Relaxed crystal structures

Gd2O3 (Ia-3), relaxed in HSE06:
{"group": "Ia-3", "cell": {"a": 10.801}, "sites": [["Gd", "8b", 0.25, 0.25, 0.25], ["Gd", "24d", 0.9684, 0, 0.25], ["O", "48e", 0.3907, 0.1506, 0.3794]]}

Gd2CF2 (P-3m1), relaxed in HSE06:
{"group": "P-3m1", "cell": {"a": 3.722, "c": 6.484}, "sites": [["Gd", "2d", "1/3", "2/3", 0.2126], ["F", "2d", "1/3", "2/3", 0.6146], ["C", "1a", 0, 0, 0]]}

Gd2ONF (P3m1), relaxed in r2SCAN:
{"group": "P3m1", "cell": {"a": 3.685, "c": 6.174}, "sites": [["Gd", "1b", "1/3", "2/3", 0.234], ["Gd", "1c", "2/3", "1/3", 0.7755], ["N", "1a", 0, 0, -0.0303], ["O", "1c", "2/3", "1/3", 0.3659], ["F", "1b", "1/3", "2/3", 0.6243]]}

Gd2ONF (P2/m), relaxed in r2SCAN:
{"group": "P2/m", "cell": {"a": 6.457, "b": 3.657, "c": 6.155, "beta": 89.56}, "sites": [["Gd", "2m", 0.3253, 0, 0.2153], ["Gd", "2n", 0.8509, 0.5, 0.2437], ["N", "1a", 0, 0, 0], ["N", "1e", 0.5, 0.5, 0], ["O", "2n", 0.8284, 0.5, 0.6274], ["F", "2m", 0.3417, 0, 0.6306]]}

Gd6O7NF (Cm), relaxed in r2SCAN:
{"group": "Cm", "cell": {"a": 14.029, "b": 3.597, "c": 8.839, "beta": 101.06}, "sites": [["Gd", "2a", 0.6349, 0, 0.4882], ["Gd", "2a", 0.3673, 0, 0.4975], ["Gd", "2a", 0.6795, 0, 0.1302], ["Gd", "2a", 0.3165, 0, 0.8452], ["Gd", "2a", 0.9725, 0, 0.1824], ["Gd", "2a", 0.0361, 0, 0.8154], ["O", "2a", 0.1309, 0, 0.2814], ["O", "2a", 0.8692, 0, 0.7179], ["F", "2a", 0.8233, 0, 0.0234], ["O", "2a", 0.1864, 0, 0.9678], ["O", "2a", 0.7995, 0, 0.365], ["O", "2a", 0.2079, 0, 0.6162], ["O", "2a", 0.4757, 0, 0.3407], ["O", "2a", 0.528, 0, 0.651], ["N", "2a", 0.5023, 0, -0.0005]]}

Gd2O3 (C2/m), relaxed in HSE06:
{"group": "C2/m", "cell": {"a": 14.159, "b": 3.56, "c": 8.758, "beta": 100.26}, "sites": [["Gd", "4i", 0.635, 0, 0.4885], ["Gd", "4i", 0.6909, 0, 0.1375], ["Gd", "4i", 0.9674, 0, 0.1867], ["O", "4i", 0.1279, 0, 0.2829], ["O", "4i", 0.8249, 0, 0.0291], ["O", "4i", 0.7946, 0, 0.3765], ["O", "4i", 0.4716, 0, 0.3432], ["O", "2b", 0, 0.5, 0]]}
